Relaxed structures from a DFT study of AlCpCl2 adsorbed on Al-terminated RuAl(100)

They can include metastable forms and reference structures, such as a clean host or a free molecule. Learned potentials proposed many of the starting structures, and made any amorphous part.

A slab (Al49C5Cl2H5Ru36), relaxed in rev-vdW-DF2 with the first 48 atoms held:
97
Lattice="10.7907 0 0 -4.1503 9.9606 0 0 0 25" pbc="T T F"
Al 0 0 6
Al 4.15 0.83 6
Al 8.3 1.66 6
Al 1.66 2.49 6
Al 5.81 3.32 6
Al -0.83 4.15 6
Al 3.32 4.98 6
Al 7.471 5.81 6
Al 0.83 6.64 6
Al 4.98 7.471 6
Al -1.66 8.3 6
Al 2.49 9.131 6
Ru 2.075 0.415 7.496
Ru 6.225 1.245 7.496
Ru -0.415 2.075 7.496
Ru 3.735 2.905 7.496
Ru 7.886 3.735 7.496
Ru 1.245 4.565 7.496
Ru 5.395 5.395 7.496
Ru -1.245 6.225 7.496
Ru 2.905 7.056 7.496
Ru 7.055 7.886 7.496
Ru 0.415 8.716 7.496
Ru 4.565 9.546 7.496
Al 0 0 8.993
Al 4.15 0.83 8.993
Al 8.3 1.66 8.993
Al 1.66 2.49 8.993
Al 5.81 3.32 8.993
Al -0.83 4.15 8.993
Al 3.32 4.98 8.993
Al 7.471 5.81 8.993
Al 0.83 6.64 8.993
Al 4.98 7.471 8.993
Al -1.66 8.3 8.993
Al 2.49 9.131 8.993
Ru 2.075 0.415 10.489
Ru 6.225 1.245 10.489
Ru -0.415 2.075 10.489
Ru 3.735 2.905 10.489
Ru 7.886 3.735 10.489
Ru 1.245 4.565 10.489
Ru 5.395 5.395 10.489
Ru -1.245 6.225 10.489
Ru 2.905 7.056 10.489
Ru 7.055 7.886 10.489
Ru 0.415 8.716 10.489
Ru 4.565 9.546 10.489
Al 10.783 0.005 11.967
Al 4.179 0.788 12.014
Al 8.296 1.65 11.977
Al 1.65 2.491 11.968
Al 5.814 3.309 11.96
Al -0.829 4.149 11.963
Al 3.314 5.005 11.962
Al 7.477 5.811 11.954
Al 0.829 6.673 12.017
Al 4.953 7.477 11.965
Al -1.622 8.301 11.992
Al 2.468 9.126 12.026
Ru 2.093 0.429 13.455
Ru 6.207 1.231 13.545
Ru -0.391 2.066 13.524
Ru 3.72 2.912 13.453
Ru 7.878 3.74 13.492
Ru 1.249 4.537 13.503
Ru 5.402 5.399 13.5
Ru -1.239 6.231 13.513
Ru 7.029 7.884 13.476
Ru 2.887 7.07 13.555
Ru 4.588 9.551 13.551
Ru 0.426 8.718 13.942
Al 0.067 0.011 14.838
Al 8.308 1.683 14.771
Al 5.788 3.314 14.76
Al -0.835 4.135 14.763
Al 3.328 4.964 14.757
Al 7.483 5.816 14.775
Al 4.971 7.458 14.789
Al -1.808 8.314 14.792
Al 0.855 6.466 14.92
Al 4.071 1.013 15.015
Al 1.678 2.49 14.985
Al 2.618 9.183 14.969
Al 0.284 8.666 16.51
C 2.046 1.922 16.939
C 3.409 1.134 16.995
C 1.038 0.907 17.321
Cl 0.609 6.486 17.302
Cl 2.337 9.364 17.356
H -0.024 1.138 17.461
H 4.163 1.655 17.605
H 2.009 2.813 17.595
C -2.57 9.641 17.578
C -1.081 9.69 17.57
H -3.142 8.77 17.909
H -0.72 9.507 18.608

A slab (Al49C5Cl2H5Ru36), relaxed in rev-vdW-DF2 with the first 48 atoms held:
97
Lattice="10.7907 0 0 -4.1503 9.9606 0 0 0 25" pbc="T T F"
Al 0 0 6
Al 4.15 0.83 6
Al 8.3 1.66 6
Al 1.66 2.49 6
Al 5.81 3.32 6
Al -0.83 4.15 6
Al 3.32 4.98 6
Al 7.471 5.81 6
Al 0.83 6.64 6
Al 4.98 7.471 6
Al -1.66 8.3 6
Al 2.49 9.131 6
Ru 2.075 0.415 7.496
Ru 6.225 1.245 7.496
Ru -0.415 2.075 7.496
Ru 3.735 2.905 7.496
Ru 7.886 3.735 7.496
Ru 1.245 4.565 7.496
Ru 5.395 5.395 7.496
Ru -1.245 6.225 7.496
Ru 2.905 7.056 7.496
Ru 7.055 7.886 7.496
Ru 0.415 8.716 7.496
Ru 4.565 9.546 7.496
Al 0 0 8.993
Al 4.15 0.83 8.993
Al 8.3 1.66 8.993
Al 1.66 2.49 8.993
Al 5.81 3.32 8.993
Al -0.83 4.15 8.993
Al 3.32 4.98 8.993
Al 7.471 5.81 8.993
Al 0.83 6.64 8.993
Al 4.98 7.471 8.993
Al -1.66 8.3 8.993
Al 2.49 9.131 8.993
Ru 2.075 0.415 10.489
Ru 6.225 1.245 10.489
Ru -0.415 2.075 10.489
Ru 3.735 2.905 10.489
Ru 7.886 3.735 10.489
Ru 1.245 4.565 10.489
Ru 5.395 5.395 10.489
Ru -1.245 6.225 10.489
Ru 2.905 7.056 10.489
Ru 7.055 7.886 10.489
Ru 0.415 8.716 10.489
Ru 4.565 9.546 10.489
Al 10.786 0.008 11.948
Al 1.651 2.491 11.948
Al 4.162 0.834 11.959
Al 8.284 1.689 11.999
Al 5.842 3.327 12.016
Al -0.864 4.154 12
Al 3.342 4.986 11.96
Al 7.477 5.779 12.016
Al 0.819 6.638 11.96
Al 4.984 7.449 11.96
Al -1.659 8.288 11.959
Al 2.488 9.142 11.96
Ru 2.07 0.418 13.495
Ru 6.237 1.269 13.548
Ru -0.438 2.091 13.498
Ru 3.719 2.902 13.498
Ru 1.26 4.573 13.487
Ru -1.262 6.206 13.548
Ru 2.899 7.06 13.507
Ru 7.053 7.902 13.497
Ru 0.417 8.714 13.493
Ru 4.564 9.529 13.487
Ru 5.427 5.374 13.555
Ru 7.878 3.741 14.144
Al 1.651 2.484 14.75
Al 0.002 0.012 14.75
Al 4.142 0.815 14.763
Al 3.326 4.994 14.766
Al 0.822 6.645 14.779
Al 4.97 7.46 14.766
Al -1.649 8.314 14.763
Al 2.482 9.137 14.779
Al 8.352 1.49 14.888
Al -0.652 4.168 14.89
Al 5.605 3.27 14.965
Al 7.437 6.02 14.965
Al 7.773 3.813 16.605
Cl 5.648 3.169 17.369
Cl 7.542 6.024 17.367
H 10.601 0.334 17.529
H 1.295 2.586 17.513
C 10.223 1.344 17.703
C 0.219 2.536 17.693
C 8.915 1.673 18.029
C -0.597 3.613 18.013
H 8.088 0.981 18.185
C 8.841 3.115 18.218
H -0.285 4.647 18.157
H 8.191 3.55 18.986

A slab (Al49C5Cl2H5Ru36), relaxed in rev-vdW-DF2 with the first 48 atoms held:
97
Lattice="10.7907 0 0 -4.1503 9.9606 0 0 0 25" pbc="T T F"
Al 0 0 6
Al 4.15 0.83 6
Al 8.3 1.66 6
Al 1.66 2.49 6
Al 5.81 3.32 6
Al -0.83 4.15 6
Al 3.32 4.98 6
Al 7.471 5.81 6
Al 0.83 6.64 6
Al 4.98 7.471 6
Al -1.66 8.3 6
Al 2.49 9.131 6
Ru 2.075 0.415 7.496
Ru 6.225 1.245 7.496
Ru -0.415 2.075 7.496
Ru 3.735 2.905 7.496
Ru 7.886 3.735 7.496
Ru 1.245 4.565 7.496
Ru 5.395 5.395 7.496
Ru -1.245 6.225 7.496
Ru 2.905 7.056 7.496
Ru 7.055 7.886 7.496
Ru 0.415 8.716 7.496
Ru 4.565 9.546 7.496
Al 0 0 8.993
Al 4.15 0.83 8.993
Al 8.3 1.66 8.993
Al 1.66 2.49 8.993
Al 5.81 3.32 8.993
Al -0.83 4.15 8.993
Al 3.32 4.98 8.993
Al 7.471 5.81 8.993
Al 0.83 6.64 8.993
Al 4.98 7.471 8.993
Al -1.66 8.3 8.993
Al 2.49 9.131 8.993
Ru 2.075 0.415 10.489
Ru 6.225 1.245 10.489
Ru -0.415 2.075 10.489
Ru 3.735 2.905 10.489
Ru 7.886 3.735 10.489
Ru 1.245 4.565 10.489
Ru 5.395 5.395 10.489
Ru -1.245 6.225 10.489
Ru 2.905 7.056 10.489
Ru 7.055 7.886 10.489
Ru 0.415 8.716 10.489
Ru 4.565 9.546 10.489
Al 4.213 0.836 11.957
Al 8.292 1.626 12.003
Al 1.645 2.524 11.969
Al 5.801 3.308 11.968
Al -0.832 4.172 11.973
Al 3.312 4.974 11.972
Al 7.477 5.809 11.961
Al 0.831 6.636 11.983
Al 4.961 7.5 11.997
Al -1.659 8.267 11.968
Al 2.511 9.134 12.008
Al 6.594 9.956 11.991
Ru 2.134 0.427 13.357
Ru 6.237 1.24 13.548
Ru -0.437 2.081 13.486
Ru 3.707 2.874 13.535
Ru 7.873 3.743 13.505
Ru 1.242 4.542 13.544
Ru 5.388 5.384 13.498
Ru 2.918 7.059 13.532
Ru 7.036 7.883 13.481
Ru 0.377 8.719 13.542
Ru -1.253 6.261 13.554
Ru 4.615 9.557 13.961
Al 0.289 0.063 14.784
Al 5.779 3.313 14.776
Al -0.837 4.156 14.774
Al 3.311 4.954 14.786
Al 7.464 5.826 14.77
Al 0.835 6.635 14.795
Al 2.391 9.109 14.827
Al 4.118 0.826 14.876
Al 8.263 1.805 14.915
Al 1.622 2.421 14.943
Al 5.004 7.325 14.905
Al -1.728 8.356 14.951
Al 5.178 9.666 16.44
C 0.697 0.142 16.908
C 1.401 1.552 16.869
C -2.253 9.079 16.875
C 2.782 1.268 17.302
C -1.094 9.883 17.305
Cl 8.394 1.426 17.507
H 0.873 2.314 17.463
Cl 4.982 7.717 17.504
H -2.442 8.177 17.478
H 3.494 2.044 17.595
H -0.136 9.449 17.603
H 0.234 0.051 17.918

A slab (Al49C5Cl2H5Ru36), relaxed in rev-vdW-DF2 with the first 48 atoms held:
97
Lattice="10.7907 0 0 -4.1503 9.9606 0 0 0 25" pbc="T T F"
Al 0 0 6
Al 4.15 0.83 6
Al 8.3 1.66 6
Al 1.66 2.49 6
Al 5.81 3.32 6
Al -0.83 4.15 6
Al 3.32 4.98 6
Al 7.471 5.81 6
Al 0.83 6.64 6
Al 4.98 7.471 6
Al -1.66 8.3 6
Al 2.49 9.131 6
Ru 2.075 0.415 7.496
Ru 6.225 1.245 7.496
Ru -0.415 2.075 7.496
Ru 3.735 2.905 7.496
Ru 7.886 3.735 7.496
Ru 1.245 4.565 7.496
Ru 5.395 5.395 7.496
Ru -1.245 6.225 7.496
Ru 2.905 7.056 7.496
Ru 7.055 7.886 7.496
Ru 0.415 8.716 7.496
Ru 4.565 9.546 7.496
Al 0 0 8.993
Al 4.15 0.83 8.993
Al 8.3 1.66 8.993
Al 1.66 2.49 8.993
Al 5.81 3.32 8.993
Al -0.83 4.15 8.993
Al 3.32 4.98 8.993
Al 7.471 5.81 8.993
Al 0.83 6.64 8.993
Al 4.98 7.471 8.993
Al -1.66 8.3 8.993
Al 2.49 9.131 8.993
Ru 2.075 0.415 10.489
Ru 6.225 1.245 10.489
Ru -0.415 2.075 10.489
Ru 3.735 2.905 10.489
Ru 7.886 3.735 10.489
Ru 1.245 4.565 10.489
Ru 5.395 5.395 10.489
Ru -1.245 6.225 10.489
Ru 2.905 7.056 10.489
Ru 7.055 7.886 10.489
Ru 0.415 8.716 10.489
Ru 4.565 9.546 10.489
Al 4.192 0.847 12.023
Al 8.267 1.621 12.017
Al 1.677 2.5 11.971
Al 5.787 3.274 12.017
Al -0.823 4.141 11.953
Al 3.324 4.957 11.968
Al 7.46 5.813 11.953
Al 0.837 6.65 11.953
Al 4.983 7.49 11.971
Al -1.654 8.311 11.953
Al 2.489 9.175 12.023
Al 6.618 9.955 11.967
Ru 7.857 3.692 13.432
Ru 2.057 0.413 13.478
Ru -0.426 2.084 13.503
Ru 1.236 4.571 13.517
Ru 5.408 5.388 13.504
Ru -1.243 6.229 13.456
Ru 2.911 7.037 13.478
Ru 7.064 7.879 13.517
Ru 0.427 8.734 13.534
Ru 3.773 2.904 13.575
Ru 4.55 9.58 13.575
Ru 6.225 1.245 14.036
Al -0.001 0.006 14.784
Al 1.647 2.498 14.759
Al -0.889 4.176 14.766
Al 3.326 4.982 14.784
Al 7.517 5.766 14.765
Al 0.813 6.644 14.762
Al 4.993 7.461 14.759
Al -1.65 8.286 14.762
Al 3.963 0.806 14.927
Al 2.54 8.949 14.927
Al 8.444 1.786 15.105
Al 5.874 3.502 15.106
Al 6.077 1.022 16.622
C 8.456 2.407 17.148
C 6.448 3.75 17.149
C 8.796 3.848 17.206
C 7.65 4.615 17.206
Cl 3.864 0.818 17.316
H -0.982 4.252 17.345
H 7.638 5.705 17.345
Cl 2.587 8.861 17.316
H 9.151 1.749 17.692
C 6.984 2.379 17.66
H 5.575 4.142 17.694
H 6.949 2.326 18.767
